Relaxed surfaces of Ca2ZnMg3P4 (P-3m1)

Miller indices refer to the conventional cell with roughly a = 8.4 Å, c = 7.0 Å. A slab's termination, or an adsorbate's site, needn't be the most stable one. Unless it was free, the lattice is the bulk crystal's, which may come from another functional.

A (02-21) slab (16 Ca, 24 Mg, 32 P and 8 Zn atoms), relaxed in r2SCAN:
80
Lattice="8.3516 0 0 -4.1758 15.6154 0 0 0 26.5991" pbc="T T F"
Mg 4.176 0.044 7.701
Mg 2.177 7.803 7.841
Mg 6.175 7.803 7.841
P 4.176 6.398 8.043
Zn 4.176 15.577 8.025
P -2.116 14.382 8.186
P 2.116 14.382 8.186
P 0 6.566 8.292
Ca 2.061 4.395 8.527
Ca 6.29 4.395 8.527
Ca 4.176 12.258 8.507
P 0 2.278 8.642
Ca 0 12.215 8.595
P 4.176 2.346 8.72
P -2.133 10.148 8.734
P 2.133 10.148 8.734
Mg 2.089 1.137 9.479
Mg 6.262 1.137 9.479
Mg 0 8.908 9.515
Zn 4.176 9.198 9.614
Mg 4.176 6.223 10.594
Zn 0 6.153 10.722
Mg -2.109 13.983 10.745
Mg 2.109 13.983 10.745
P 2.06 4.936 11.405
P 6.291 4.936 11.405
P 4.176 12.731 11.424
P 0 12.708 11.487
Ca 0 2.783 11.673
Ca 4.176 2.788 11.683
Ca -2.068 10.594 11.71
Ca 2.068 10.594 11.71
P 4.176 8.487 11.921
P 2.044 0.643 11.995
P 6.308 0.643 11.995
P 0 8.46 11.986
Mg 2.07 7.216 12.649
Mg 6.281 7.216 12.649
Mg 0 15.013 12.7
Zn 4.176 15.061 12.67
Mg 2.07 4.482 13.95
Mg 6.281 4.482 13.95
Zn 0 12.252 13.929
Mg 4.176 12.301 13.899
P 0 3.239 14.613
P -2.044 11.055 14.605
P 2.044 11.055 14.605
P 4.176 3.211 14.678
Ca 2.068 1.104 14.889
Ca 6.283 1.104 14.889
Ca 0 8.915 14.926
Ca 4.176 8.91 14.916
P 4.176 14.606 15.112
P 2.06 6.762 15.194
P 6.291 6.762 15.194
P 0 14.582 15.175
Zn 0 5.545 15.878
Mg -2.067 13.33 15.854
Mg 2.067 13.33 15.854
Mg 4.176 5.475 16.005
Zn 4.176 2.5 16.985
Mg 0 2.79 17.084
Mg -2.089 10.561 17.121
Mg 2.089 10.561 17.121
P 2.133 1.551 17.865
P 6.218 1.551 17.865
P 4.176 9.353 17.88
P 0 9.42 17.957
Ca 4.176 15.098 18.004
Ca 2.061 7.303 18.072
Ca 6.29 7.303 18.072
Ca 0 15.056 18.092
P 0 5.132 18.307
P -2.059 12.931 18.413
P 2.059 12.931 18.413
P 4.176 5.3 18.556
Zn 0 11.737 18.574
Mg 2.177 3.895 18.758
Mg 6.175 3.895 18.758
Mg 4.176 11.654 18.898

A (0001) slab (8 Ca, 12 Mg, 16 P and 4 Zn atoms), relaxed in r2SCAN:
40
Lattice="8.3516 0 0 -4.1758 7.2327 0 0 0 27.0399" pbc="T T F"
Mg 0 2.42 7.607
Mg -2.08 6.023 7.607
Mg 2.08 6.023 7.607
Zn 4.176 2.411 7.926
P 2.125 1.227 8.238
P 6.226 1.227 8.238
P 0 4.822 8.236
P 4.176 4.779 8.238
Ca 0 0 10.065
Ca -2.061 3.632 10.072
Ca 2.061 3.632 10.072
Ca 0 7.202 10.072
P 4.176 2.411 11.819
P 0 2.46 11.835
P -2.045 6.003 11.835
P 2.045 6.003 11.835
Mg 2.116 1.222 12.604
Mg 6.236 1.222 12.604
Zn 0 4.822 12.592
Mg 4.176 4.789 12.604
Mg 0 2.443 14.436
Zn 4.176 2.411 14.448
Mg -2.06 6.011 14.436
Mg 2.06 6.011 14.436
P 2.13 1.23 15.205
P 6.221 1.23 15.205
P 0 4.822 15.221
P 4.176 4.773 15.205
Ca 0 0 16.975
Ca 4.176 0.031 16.968
Ca 2.115 3.601 16.968
Ca 6.237 3.601 16.968
P 4.176 2.411 18.804
P 0 2.454 18.802
P -2.051 6.006 18.802
P 2.051 6.006 18.802
Zn 0 4.822 19.113
Mg 2.096 1.21 19.433
Mg 6.256 1.21 19.433
Mg 4.176 4.813 19.433
